Relaxed structures: Im-3m Li(100) on R32 Ni3Se2(10-11)

13 cells of Li(100) on 9 of Ni3Se2(10-11), with [02-3] along [1-10-1]; the film is strained by +0.9% and −0.2% in the plane and −0.4% along its normal. The learned potential PET-MAD placed the film on the substrate, for up to three pairs of terminations. DFT then relaxed up to 6 Å on each side of the interface, with the rest of the substrate held and the rest of the film rigid, and the same atoms of each slab alone.

The interface (Li91Ni81Se54), relaxed in r2SCAN+rVV10:
226
Lattice="12.5698 0 0 -0.1449 12.569 0 0 0 35.84" pbc="T T F"
Se 0.953 0.864 6.954
Se 5.143 0.864 6.954
Se 9.333 0.864 6.954
Se 0.904 5.054 6.954
Se 5.095 5.054 6.954
Se 9.284 5.054 6.954
Se 0.856 9.243 6.954
Se 5.046 9.243 6.954
Se 9.236 9.243 6.954
Ni 0.007 2.937 7.264
Ni 4.197 2.937 7.264
Ni 8.387 2.937 7.264
Ni -0.041 7.127 7.264
Ni 4.149 7.127 7.264
Ni 8.339 7.127 7.264
Ni -0.089 11.316 7.264
Ni 4.101 11.316 7.264
Ni 8.291 11.316 7.264
Ni 3.053 0.894 8.101
Ni 7.243 0.894 8.101
Ni 11.433 0.894 8.101
Ni 3.005 5.084 8.101
Ni 7.194 5.084 8.101
Ni 11.384 5.084 8.101
Ni 2.956 9.273 8.101
Ni 7.146 9.273 8.101
Ni 11.336 9.273 8.101
Se 2.983 3.002 9.219
Se 7.173 3.002 9.219
Se 11.363 3.002 9.219
Ni 0.927 4.16 9.194
Ni 5.117 4.16 9.194
Ni 9.307 4.16 9.194
Se 2.935 7.192 9.219
Se 7.125 7.192 9.219
Se 11.315 7.192 9.219
Ni 0.879 8.35 9.194
Ni 5.069 8.35 9.194
Ni 9.259 8.35 9.194
Se 2.887 11.381 9.219
Se 7.077 11.381 9.219
Se 11.267 11.381 9.219
Ni 0.831 12.54 9.194
Ni 5.021 12.54 9.194
Ni 9.21 12.54 9.194
Se 1.015 1.037 11.244
Se 5.205 1.037 11.244
Se 9.395 1.037 11.244
Se 0.967 5.226 11.244
Se 5.157 5.226 11.244
Se 9.347 5.226 11.244
Se 0.919 9.416 11.244
Se 5.109 9.416 11.244
Se 9.298 9.416 11.244
Ni 4.098 3.101 11.272
Ni 8.288 3.101 11.272
Ni 12.477 3.101 11.272
Ni 4.049 7.29 11.272
Ni 8.239 7.29 11.272
Ni 12.429 7.29 11.272
Ni 4.001 11.48 11.272
Ni 8.191 11.48 11.272
Ni 12.381 11.48 11.272
Ni 3.093 0.988 12.314
Ni 7.283 0.988 12.314
Ni 11.473 0.988 12.314
Ni 3.045 5.178 12.314
Ni 7.235 5.178 12.314
Ni 11.425 5.178 12.314
Ni 2.996 9.367 12.314
Ni 7.186 9.367 12.314
Ni 11.376 9.367 12.314
Ni 5.164 4.13 13.341
Ni 9.352 4.178 13.327
Ni 5.087 8.33 13.341
Ni 9.279 8.291 13.31
Se 2.891 11.444 13.348
Ni 0.816 12.522 13.32
Ni 9.244 12.536 13.287
Se 7.265 3.049 13.407
Se 3.058 3.069 13.439
Se 11.432 3.084 13.424
Ni 0.973 4.186 13.391
Se 7.151 7.244 13.389
Se 3.005 7.256 13.443
Se 11.399 7.269 13.435
Ni 0.913 8.37 13.414
Se 11.295 11.438 13.389
Se 7.088 11.455 13.361
Ni 5.018 12.525 13.351
Se 9.25 9.41 15.334
Ni 8.277 11.489 15.307
Se 9.496 0.918 15.431
Se 1.034 0.976 15.427
Ni 8.584 2.979 15.367
Se 5.096 9.453 15.419
Ni 3.853 11.421 15.432
Ni 4.29 3.015 15.458
Ni -0.003 3.188 15.482
Se 5.265 5.146 15.463
Se 1.043 5.318 15.53
Se 9.353 5.257 15.483
Ni 4.23 7.25 15.519
Ni 8.156 7.284 15.494
Se 0.954 9.574 15.512
Ni 12.306 11.552 15.513
Se 5.318 0.805 15.573
Ni 12.454 7.429 15.582
Ni 3.137 0.918 16.32
Ni 7.173 9.613 16.294
Ni 11.545 1.117 16.457
Ni 7.261 4.748 16.453
Ni 11.206 9.63 16.46
Ni 3.19 5.175 16.635
Ni 11.455 5.245 16.61
Ni 3.039 9.231 16.599
Ni 6.747 2.248 16.655
Ni 6.734 12.302 16.914
Ni 9.971 11.738 16.995
Ni 1.931 11.339 17.089
Ni 5.581 8.421 17.485
Ni 9.138 8.645 17.497
Se 3.126 2.964 17.605
Ni 5.269 3.819 17.646
Ni 9.346 3.943 17.561
Ni 1.062 4.125 17.597
Li 4.794 10.903 17.576
Li 8.906 6.315 17.719
Se 11.333 7.571 17.715
Ni 0.62 9.144 17.727
Li 8.784 1.258 17.81
Li 1.091 1.521 17.846
Se 11.542 3.091 17.788
Li 1.147 6.639 17.901
Se 3.564 7.305 17.885
Li 12.235 11.689 17.997
Li 5.015 1.197 18.187
Li 5.849 6.126 18.164
Li 8.04 10.681 18.258
Se 7.385 3.439 18.736
Li 2.767 9.788 18.926
Li 10.757 9.979 18.895
Se 7.483 8.001 19.031
Li 3.156 4.981 19.109
Li 11.212 5.364 19.05
Se 6.171 11.867 19.37
Se 1.736 12.276 19.403
Se 10.036 12.321 19.374
Li 9.931 2.947 19.968
Li 5.643 9.347 20.038
Li 2.635 2.08 20.145
Li 0.547 4.075 20.139
Li 10.132 7.757 20.052
Li 7.995 5.566 20.18
Li 5.345 3.835 20.304
Li 12.243 0.568 20.445
Li 2.963 7.377 20.386
Li 0.772 10.06 20.432
Li 7.039 1.375 20.455
Li 3.944 11.947 20.545
Li 8.379 11.085 20.757
Li 0.306 7.276 21.619
Li 8.012 8.294 21.812
Li 9.632 0.788 22.011
Li 10.334 5.37 22.048
Li 5.392 6.453 21.986
Li 2.652 4.588 22.076
Li 10.956 10.378 22.067
Li 1.634 12.361 22.088
Li 7.529 3.579 22.239
Li 6.142 11.465 22.156
Li 3.459 9.448 22.265
Li 4.558 1.761 22.365
Li 12.218 2.718 22.371
Li 11.78 0.234 23.857
Li 6.935 1.2 23.857
Li 2.089 2.167 23.857
Li 9.813 3.134 23.857
Li 4.967 4.101 23.857
Li 0.122 5.068 23.857
Li 7.846 6.035 23.857
Li 3 7.002 23.857
Li 10.724 7.968 23.857
Li 5.879 8.935 23.857
Li 1.033 9.902 23.857
Li 8.757 10.869 23.857
Li 3.911 11.836 23.857
Li 9.36 0.715 25.534
Li 4.514 1.682 25.534
Li 12.238 2.649 25.534
Li 7.392 3.616 25.534
Li 2.546 4.583 25.534
Li 10.271 5.55 25.534
Li 5.425 6.516 25.534
Li 0.579 7.483 25.534
Li 8.303 8.45 25.534
Li 3.458 9.417 25.534
Li 11.182 10.384 25.534
Li 6.336 11.351 25.534
Li 1.49 12.317 25.534
Li 11.786 0.232 27.198
Li 6.941 1.199 27.198
Li 2.095 2.166 27.198
Li 9.819 3.133 27.198
Li 4.973 4.1 27.198
Li 0.128 5.066 27.198
Li 7.852 6.033 27.198
Li 3.006 7 27.198
Li 10.73 7.967 27.198
Li 5.885 8.934 27.198
Li 1.039 9.901 27.198
Li 8.763 10.867 27.198
Li 3.917 11.834 27.198
Li 9.365 0.713 29.039
Li 4.519 1.68 29.039
Li 12.243 2.647 29.039
Li 7.397 3.614 29.039
Li 2.552 4.581 29.039
Li 10.276 5.548 29.039
Li 5.43 6.514 29.039
Li 0.584 7.481 29.039
Li 8.309 8.448 29.039
Li 3.463 9.415 29.039
Li 11.187 10.382 29.039
Li 6.341 11.349 29.039
Li 1.496 12.315 29.039

The strained slab of Im-3m Li(100) alone (Li91), relaxed in r2SCAN+rVV10:
91
Lattice="12.5698 0 0 -0.1449 12.569 0 0 0 24" pbc="T T F"
Li 9.382 0.647 6.817
Li 4.537 1.614 6.817
Li 12.261 2.581 6.817
Li 7.415 3.548 6.817
Li 2.569 4.515 6.817
Li 10.293 5.482 6.817
Li 5.448 6.449 6.817
Li 0.602 7.415 6.817
Li 8.326 8.382 6.817
Li 3.48 9.349 6.817
Li 11.204 10.316 6.817
Li 6.359 11.283 6.817
Li 1.513 12.25 6.817
Li 11.809 0.162 8.657
Li 6.963 1.129 8.657
Li 2.117 2.096 8.657
Li 9.841 3.063 8.657
Li 4.996 4.03 8.657
Li 0.15 4.997 8.657
Li 7.874 5.963 8.657
Li 3.029 6.93 8.657
Li 10.753 7.897 8.657
Li 5.907 8.864 8.657
Li 1.061 9.831 8.657
Li 8.785 10.798 8.657
Li 3.94 11.765 8.657
Li 9.388 0.641 10.322
Li 4.542 1.608 10.322
Li 12.266 2.575 10.322
Li 7.42 3.542 10.322
Li 2.575 4.508 10.322
Li 10.299 5.475 10.322
Li 5.453 6.442 10.322
Li 0.607 7.409 10.322
Li 8.332 8.376 10.322
Li 3.486 9.343 10.322
Li 11.21 10.31 10.322
Li 6.364 11.276 10.322
Li 1.519 12.243 10.322
Li 11.813 0.154 12
Li 6.967 1.121 12
Li 2.121 2.088 12
Li 9.845 3.055 12
Li 5 4.021 12
Li 0.154 4.988 12
Li 7.878 5.955 12
Li 3.032 6.922 12
Li 10.757 7.889 12
Li 5.911 8.856 12
Li 1.065 9.823 12
Li 8.789 10.79 12
Li 3.944 11.756 12
Li 9.392 0.636 13.677
Li 4.546 1.603 13.677
Li 12.27 2.57 13.677
Li 7.424 3.536 13.677
Li 2.579 4.503 13.677
Li 10.303 5.47 13.677
Li 5.457 6.437 13.677
Li 0.611 7.404 13.677
Li 8.336 8.371 13.677
Li 3.49 9.338 13.677
Li 11.214 10.304 13.677
Li 6.368 11.271 13.677
Li 1.523 12.238 13.677
Li 11.819 0.153 15.341
Li 6.973 1.12 15.341
Li 2.127 2.087 15.341
Li 9.851 3.053 15.341
Li 5.006 4.02 15.341
Li 0.16 4.987 15.341
Li 7.884 5.954 15.341
Li 3.038 6.921 15.341
Li 10.762 7.888 15.341
Li 5.917 8.854 15.341
Li 1.071 9.821 15.341
Li 8.795 10.788 15.341
Li 3.949 11.755 15.341
Li 9.397 0.634 17.183
Li 4.551 1.601 17.183
Li 12.275 2.567 17.183
Li 7.43 3.534 17.183
Li 2.584 4.501 17.183
Li 10.308 5.468 17.183
Li 5.462 6.435 17.183
Li 0.617 7.402 17.183
Li 8.341 8.369 17.183
Li 3.495 9.335 17.183
Li 11.219 10.302 17.183
Li 6.373 11.269 17.183
Li 1.528 12.236 17.183
